Relaxed structures: Al3Pb on amorphous HfO2

The learned potential PET-MAD made the oxide and the electrode by melting and quenching. DFT then relaxed the atoms toward forces of 0.1 eV/Å.

A periodic stack of oxide and electrode (Al46Hf42O84Pb15), relaxed in r2SCAN:
187
Lattice="10.5 0 0 0 10.5 0 0 0 27.321" pbc="T T T"
O 6.393 4.979 0.095
Hf 8.381 5.511 0.09
O 7.035 0.911 0.18
O 9.89 0.289 0.266
O 4.22 3.614 0.253
Hf 3.18 1.882 0.448
O 1.652 6.027 0.416
Hf 6.506 2.917 0.786
O 8.475 3.503 0.834
O 4.381 8.628 1.034
Hf 5.563 10.297 1.029
Hf 5.874 6.956 1.188
O 1.708 8.559 1.237
O 4.017 6.185 1.306
O 7.081 8.939 1.308
O 9.933 5.465 1.375
O 9.702 8.287 1.426
O 4.959 1.727 1.738
Hf 0.053 3.593 1.749
O 2.577 0.414 1.877
O 2.217 3.037 1.948
Hf 0.324 10.044 1.873
O 7.631 6.194 2.026
Hf 0.658 6.875 2.153
O 5.748 4.222 2.366
Hf 3.747 4.509 2.362
O 0.122 1.605 2.544
O 7.237 2.178 2.781
Hf 8.135 8.135 2.935
O 9.02 10.121 2.943
O 5.308 10.155 3.016
Hf 3.392 9.191 3.111
O 1.106 4.922 3.19
O 5.879 7.567 3.189
O 2.333 7.356 3.311
Hf 2.16 1.611 3.622
Hf 7.353 4.492 3.592
O 9.255 3.579 3.704
Hf 5.52 1.616 3.821
O 9.78 7.187 3.765
O 1.315 9.941 3.843
Hf 8.867 1.391 3.87
O 3.779 2.907 3.949
O 4.04 5.442 4.108
O 3.609 0.439 4.49
O 7.434 6.077 4.715
O 6.113 3.558 4.907
O 7.787 8.607 4.853
O 7.116 0.942 4.964
O 0.964 2.312 5.001
Hf 0.512 4.216 5.018
O 3.872 8.425 5.018
Hf 2.735 6.732 5.185
Hf 5.915 7.556 5.262
O 9.549 0.459 5.532
Hf 4.309 4.052 5.773
O 2.263 4.783 5.841
Hf 9.085 7.005 5.818
O 0.977 7.578 5.752
Hf 0.592 9.561 5.796
O 9.733 5.169 6.098
O 5.851 9.427 6.108
O 4.547 6.259 6.372
Hf 7.804 10.081 6.424
O 4.089 2.088 6.47
Hf 4.171 10.483 6.553
O 9.465 8.816 6.768
O 7.307 7.169 6.935
O 2.125 10.129 6.88
Pb 8.238 2.749 7.845
Al 4.453 6.421 8.228
Al 3.944 2.219 8.366
Al 7.013 6.983 8.697
Al 6.237 0.81 8.757
Al 5.696 4.15 8.756
Al 2.348 10.216 8.761
Pb 0.191 5.72 8.905
Al 4.829 8.979 9.009
Al 2.85 4.541 9.226
Pb 0.827 2.179 9.26
Al 2.372 7.557 9.601
Al 8.054 9.293 9.601
Al 0.201 9.465 10.127
Al 8.424 1.387 10.44
Pb 8.075 4.571 10.425
Al 5.867 0.952 11.425
Pb 4.696 3.846 11.535
Al 7.82 7.317 11.513
Al 0.139 7.034 11.563
Pb 4.731 8.636 11.806
Pb 0.988 4.11 12.035
Al 3.076 6.28 11.991
Pb 3.013 1.014 12.327
Al 10.482 1.215 12.311
Al 8.144 9.853 12.408
Al 0.731 9.236 12.924
Al 7.952 2.17 13.022
Al 5.822 6.167 12.992
Al 8.529 5.072 13.321
Al 1.258 6.587 14.035
Al 6.068 0.429 14.175
Al 9.082 7.759 14.155
Al 2.962 8.821 14.432
Al 10.146 3.039 14.556
Pb 5.684 3.595 14.798
Al 5.71 8.437 14.915
Al 2.314 3.841 14.971
Al 3.862 6.184 15.019
Al 3.634 1.357 15.204
Pb 9.182 0.115 15.358
Al 7.076 6.244 15.531
Al 9.923 5.554 15.806
Al 1.209 1.403 16.458
Al 1.357 7.777 16.515
Al 8.527 3.186 16.69
Al 3.332 9.606 16.974
Al 9.101 8.005 17.059
Al 2.243 5.311 17.377
Al 5.233 0.934 17.492
Al 3.649 3.138 17.61
Al 5.094 5.536 17.588
Pb 6.295 8.431 17.906
Al 8.002 5.536 18.051
Pb 8.043 0.696 18.304
Pb 0.38 3.18 18.522
Al 6.386 3.275 18.517
Al 0.119 6.285 18.663
Pb 0.345 9.67 18.686
Al 2.757 0.984 18.828
Pb 3.253 7.585 19.011
O 6.519 3.04 20.238
O 10.486 6.498 20.438
O 2.651 0.951 20.631
Hf 8.303 6.486 20.793
O 7.685 8.285 20.924
Hf 1.207 2.273 21.358
O 5.412 10.139 21.38
O 6.674 5.65 21.457
O 1.69 4.173 21.584
O 9.914 2.004 21.887
O 4.33 2.861 21.972
Hf 6.158 3.854 21.952
Hf 4.074 0.798 22.11
Hf 0.86 5.995 22.208
Hf 6.906 9.293 22.405
O 9.285 5.814 22.536
O 8.892 10.078 22.599
O 2.894 6.096 22.782
O 2.912 9.734 23.008
O 7.725 3.314 23.069
O 2.193 2.012 23.168
Hf 3.075 3.994 23.244
O 0.899 7.828 23.204
O 6.772 0.73 23.416
Hf 8.698 1.477 23.356
O 5.226 8.114 23.59
O 4.994 4.515 23.757
Hf 3.138 7.851 23.8
O 7.958 8.093 23.836
O 0.728 4.825 23.941
Hf 9.914 8.955 23.963
Hf 8.91 4.682 24.137
O 4.405 1.046 24.217
O 0.446 0.231 24.487
O 9.585 2.819 24.726
Hf 2.607 0.317 24.756
O 7.194 5.475 24.949
Hf 6.504 7.437 25.06
O 2.999 4.025 25.313
O 8.49 0.564 25.371
Hf 6.139 0.871 25.381
O 2.283 6.687 25.389
O 2.956 9.02 25.579
Hf 5.071 4.553 25.784
Hf 1.251 5.024 25.923
O 9.712 5.422 25.903
O 9.714 8.553 25.854
Hf 10.333 1.516 26.05
O 6.205 2.83 25.957
O 6.467 9.388 25.951
O 4.842 6.693 26.175
O 1.854 1.265 26.384
O 4.444 0.645 26.759
O 7.517 7.308 26.912
Hf 8.367 9.429 26.962
O 0.541 3.293 27.114
Hf 2.961 7.515 27.165

A periodic stack of oxide and electrode (Al46Hf42O84Pb15), relaxed in r2SCAN:
187
Lattice="10.5 0 0 0 10.5 0 0 0 26.9199" pbc="T T T"
O 2.711 0.899 0.046
Hf 0.854 3.41 0.081
O 2.972 3.753 0.097
Hf 0.899 10.374 0.075
O 9.457 7.455 0.168
O 7.244 8.827 0.192
O 4.541 9.067 0.164
O 9.389 0.517 0.365
Hf 4.462 5.158 0.574
Hf 7.871 3.338 0.684
O 8.136 5.297 0.688
O 3.052 6.698 0.7
O 5.423 1.107 1.143
Hf 0.869 7.019 1.193
Hf 7.629 7.195 1.347
Hf 3.582 2.216 1.419
O 5.612 6.684 1.391
O 9.855 2.918 1.492
O 0.728 0.029 2.096
O 1.743 2.697 2.059
Hf 4.242 8.163 2.061
O 2.238 8.417 2.246
O 4.415 4.065 2.29
Hf 9.42 1.006 2.381
O 7.547 2.367 2.388
O 0.704 5.422 2.643
O 10.18 7.859 2.688
O 7.81 10.389 2.872
Hf 6.084 1.074 3.11
O 4.98 9.713 3.092
O 7.244 7.809 3.18
O 4.117 1.79 3.349
O 8.06 5.354 3.511
Hf 0.921 3.535 3.737
Hf 1.177 9.192 3.735
O 9.685 2.244 4.034
O 3.987 7.555 3.999
Hf 10.036 6.366 4.132
Hf 4.366 3.672 4.323
O 9.946 10.197 4.315
O 6.26 2.775 4.569
O 2.528 4.541 4.553
Hf 7.943 9.236 4.631
Hf 8.204 3.651 4.753
O 1.264 7.335 4.8
Hf 6.845 6.389 4.881
O 2.594 10.054 4.895
O 6.379 0.206 5.008
O 10.129 4.547 4.99
O 4.966 5.47 5.026
O 1.351 2.129 5.227
O 8.748 7.433 5.224
Hf 4.624 9.271 5.173
Hf 3.04 6.426 5.368
O 6.309 8.228 5.575
Hf 9.894 1.088 5.875
O 7.485 4.942 6.034
O 4.17 2.597 6.071
O 8.184 2.151 6.219
Hf 2.672 1.119 6.364
Hf 5.976 1.664 6.458
O 3.617 7.976 6.546
O 8.668 9.997 6.459
O 4.537 0.195 6.662
O 0.831 0.399 7.082
Al 8.53 9.225 8.07
Al 2.908 8.149 8.222
Pb 1.966 5.324 8.272
Al 0.115 7.666 8.745
Al 1.336 10.239 8.726
Pb 8.797 5.363 8.938
Pb 6.43 7.479 8.865
Pb 5.722 3.982 9.206
Pb 2.822 2.325 9.265
Pb 7.092 1.136 9.514
Pb 9.992 2.448 9.542
Al 4.048 6.388 9.959
Pb 4.34 9.965 10.023
Al 9.709 9.985 10.31
Al 1.633 8.205 11.014
Al 1.751 5.391 11.165
Al 9.446 7.207 11.221
Al 7.189 8.989 11.374
Al 1.659 0.3 11.674
Al 9.703 4.529 11.9
Al 2.041 2.88 12.074
Pb 6.535 6.081 12.131
Pb 5.257 2.632 12.238
Al 9.916 1.796 12.556
Al 3.553 7.031 12.63
Al 9.738 9.445 12.936
Al 7.341 0.678 12.994
Al 4.83 9.716 12.987
Al 0.548 6.713 13.359
Al 7.835 3.416 13.581
Al 2.025 8.983 13.885
Al 3.048 1.126 14.08
Al 7.156 8.521 14.238
Pb 3.747 4.763 14.386
Al 8.601 6.063 14.497
Pb 0.449 3.89 14.758
Al 0.403 0.643 14.936
Al 4.373 8.287 15.248
Al 9.912 8.373 15.435
Pb 5.243 2.249 15.848
Al 6.101 5.99 15.765
Pb 7.966 0.479 16.159
Al 7.942 3.911 16.236
Al 1.87 8.784 16.616
Al 2.389 1.036 16.87
Al 6.702 8.373 16.971
Al 8.858 6.39 17.192
Al 10.316 2.138 17.267
Pb 2.432 4.166 17.429
Al 3.85 6.837 17.527
Al 4.184 9.652 17.753
Al 0.833 6.751 18.023
Al 6.446 5.932 18.45
Al 0.183 10.308 18.489
Al 4.36 1.844 18.669
Al 9.143 4.08 18.687
Al 6.55 10.274 18.874
Al 8.665 8.422 18.982
Al 6.5 3.384 19.185
Al 8.497 1.429 19.543
Al 5.325 8.069 19.629
O 1.109 6.746 19.831
O 1.188 10.416 20.041
O 3.865 1.661 20.42
O 3.373 4.902 20.38
Hf 1.393 4.782 20.466
Hf 0.571 8.535 20.736
O 8.934 7.821 20.77
Hf 5.099 5.46 20.974
O 1.139 2.77 21.067
O 6.178 3.501 21.137
O 7.86 1.107 21.289
O 4.747 7.649 21.337
Hf 2.167 1.071 21.373
Hf 5.655 1.371 21.539
O 9.829 4.667 21.596
Hf 8.024 9.565 21.744
O 2.192 9.218 22.073
O 7.156 5.727 22.224
O 6.008 9.948 22.203
O 0.572 7.204 22.298
O 10.005 9.547 22.395
O 1.864 4.785 22.498
Hf 9.203 6.509 22.517
O 3.865 0.716 22.723
Hf 7.676 3.7 22.706
Hf 4.206 9.117 22.707
O 4.566 5.482 22.965
Hf 0.38 3.412 23.054
O 1.477 1.585 23.269
O 6.404 2.162 23.287
O 7.736 8.022 23.312
O 9.152 2.333 23.52
Hf 0.912 8.608 23.801
O 9.18 4.906 23.862
Hf 6.147 6.444 23.969
Hf 2.907 5.06 24.144
O 6.687 4.41 24.344
O 4.94 8.168 24.308
O 2.241 7.012 24.38
O 3.785 3.106 24.482
O 9.914 7.248 24.501
O 2.666 9.638 24.622
Hf 2.849 1.24 24.749
O 1.239 3.994 24.827
O 7.61 10.303 24.981
Hf 5.688 2.809 25.063
O 10.203 9.831 25.139
O 4.856 0.879 25.284
Hf 9.097 1.276 25.282
Hf 8.476 8.535 25.368
O 4.433 5.964 25.528
O 7.464 6.689 25.518
O 0.72 1.626 25.811
Hf 9.279 5.589 25.801
Hf 3.397 7.887 25.825
O 9.294 3.451 26.068
O 7.277 1.86 26.204
O 1.481 8.467 26.64
Hf 6.064 10.434 26.551
O 5.859 3.812 26.894
O 0.528 5.409 26.868

A periodic stack of oxide and electrode (Al46Hf42O84Pb15), relaxed in r2SCAN:
187
Lattice="10.5 0 0 0 10.5 0 0 0 26.9976" pbc="T T T"
Hf 8.222 5.225 0.107
Hf 8.759 9.378 0.088
Hf 5.618 2.315 0.153
Hf 5.575 7.278 0.477
O 1.941 0.664 0.867
O 6.974 8.986 0.929
O 4.46 0.851 0.999
O 1.424 5.539 0.977
O 9.766 7.756 0.953
O 1.823 8.345 1.173
O 4.891 3.851 1.265
O 4.394 8.927 1.448
O 6.976 1.511 1.504
O 6.999 6.059 1.533
O 10.432 2.51 1.733
O 9.323 4.952 1.718
O 2.549 3.276 1.823
O 9.633 10.22 1.777
O 4.061 6.467 1.968
Hf 0.702 4.347 2.406
Hf 5.916 10.262 2.355
Hf 2.955 1.36 2.572
Hf 8.739 1.607 2.569
Hf 0.059 8.537 2.643
Hf 4.249 4.643 2.936
Hf 3.211 8.088 2.936
Hf 7.99 5.427 3.304
O 2.017 9.914 3.275
O 4.765 0.957 3.526
O 8.042 3.319 3.548
O 1.337 7.185 3.534
O 9.018 7.291 3.474
O 7.599 0.144 3.6
O 2.301 4.751 3.805
O 5.086 8.888 3.775
O 5.873 5.447 3.882
O 10.052 4.821 4.149
O 9.899 1.443 4.303
O 4.462 3.213 4.316
O 2.172 1.768 4.415
O 10.148 9.247 4.645
O 3.376 7.527 4.92
Hf 1.228 0.11 5.157
Hf 1.982 6.165 5.231
Hf 5.86 1.981 5.286
Hf 9.595 3.23 5.355
O 7.819 5.98 5.378
Hf 8.452 0.107 5.508
Hf 9.227 7.401 5.482
Hf 4.64 9.15 5.726
O 6.135 0.024 5.827
O 7.889 1.983 5.819
Hf 2.926 3.211 5.763
O 0.976 3.555 5.946
Hf 5.745 5.653 5.898
O 3.664 5.146 5.956
O 2.818 9.93 6.044
O 6.282 3.807 6.327
O 0.404 6.749 6.397
O 8.176 8.781 6.436
O 10.288 0.507 6.61
O 4.345 2.016 6.651
O 5.425 7.532 6.656
Al 6.895 3.699 8.065
Al 7.743 9.022 8.248
Al 0.333 6.283 8.255
Al 10.074 0.812 8.394
Al 4.717 2.137 8.495
Al 5.556 7.545 8.542
Pb 9.674 3.672 8.589
Al 7.406 1.162 8.993
Pb 2.443 4.363 8.957
Al 7.937 6.16 9.019
Al 5.175 5.056 9.43
Pb 2.861 8.199 9.446
Al 5.234 10.109 9.424
Pb 2.323 1.045 9.477
Pb 10.173 8.699 9.553
Al 7.204 8.788 10.942
Al 9.189 4.537 11.413
Pb 9.544 1.274 11.464
Pb 6.649 2.947 11.483
Al 6.846 6.136 11.596
Pb 1.491 5.639 11.842
Al 9.34 7.333 11.918
Al 4.402 4.917 12.091
Pb 4.244 7.941 12.364
Pb 4.747 0.618 12.476
Pb 2.052 2.428 12.463
Pb 1.254 9.368 12.639
Al 8.334 9.681 13.196
Al 8.473 5.729 13.918
Al 9.456 3.099 14.019
Al 4.804 3.226 14.291
Al 5.816 5.839 14.28
Al 7.135 1.359 14.391
Al 3.014 5.714 14.465
Al 10.048 7.835 14.655
Al 0.868 1.369 15.188
Al 0.449 5.166 15.248
Al 7.224 7.949 15.165
Al 5.348 9.955 15.242
Al 2.64 9.761 15.328
Al 7.266 3.817 15.534
Al 9.055 10.276 15.726
Al 2.553 3.385 15.888
Al 4.491 7.471 16.103
Al 1.689 7.404 16.399
Al 9.721 3.183 16.886
Al 4.888 4.654 16.875
Al 6.91 0.736 17.171
Al 0.709 10.044 17.4
Pb 3.813 1.218 17.644
Pb 7.649 6.605 17.62
Al 1.026 5.049 17.969
Al 5.729 8.888 18.21
Pb 7.023 3.332 18.412
Al 8.534 9.529 18.365
Al 3.541 6.56 18.488
Al 0.031 7.54 18.537
Al 3.015 9.141 18.622
Al 0.986 2.184 18.66
Al 3.282 3.888 18.822
Al 9.441 4.794 19.574
Hf 0.597 10.019 20.192
O 0.285 7.968 20.301
O 0.992 1.741 20.524
O 2.698 9.912 20.475
O 3.521 3.638 20.613
Hf 7.358 7.633 20.557
O 8.442 5.896 20.774
O 4.864 0.872 20.97
O 9.844 3.912 21.125
Hf 4.736 9.278 21.1
Hf 3.018 1.703 21.159
O 5.463 7.187 21.214
O 6.76 9.445 21.337
O 9.694 0.185 21.48
O 6.07 4.234 21.492
Hf 4.296 5.446 21.51
O 7.96 2.349 21.725
O 2.409 6.106 21.752
Hf 0.676 6.884 21.944
Hf 5.952 2.242 22.141
Hf 10.079 2.173 22.186
Hf 8.002 4.453 22.183
O 8.699 8.047 22.443
Hf 8.183 10.023 22.696
O 2.102 0.837 22.796
O 1.131 8.534 22.841
O 4.019 2.453 22.893
O 4.185 9.288 23.141
O 6.482 0.605 23.221
O 1.178 3.156 23.426
O 10.155 6.004 23.438
O 4.486 5.389 23.47
O 7.323 5.772 23.634
O 9.155 3.57 23.68
O 9.159 1.015 23.778
O 6.589 3.235 23.913
Hf 2.267 9.665 23.909
Hf 8.567 7.227 24.372
Hf 2.721 2.168 24.451
O 7.448 9.034 24.531
Hf 5.584 9.997 24.688
Hf 0.278 4.442 24.756
Hf 5.774 4.961 24.806
Hf 8.148 2.209 25.025
O 3.74 0.382 25.224
O 1.292 0.736 25.206
O 1.808 5.707 25.521
O 9.833 8.433 25.57
O 4.237 3.25 25.702
O 2.118 8.591 25.658
O 6.455 1.066 25.763
O 9.657 5.92 25.881
O 1.695 3.195 26.039
O 7.072 6.615 26.001
O 9.653 3.252 26.082
O 4.918 8.678 26.067
O 7.042 3.737 26.406
O 4.59 5.825 26.376
O 9.119 0.794 26.467
Hf 0.84 7.243 26.6
Hf 0.443 1.654 26.811
Hf 3.01 4.598 26.896
Hf 3.176 9.735 26.995
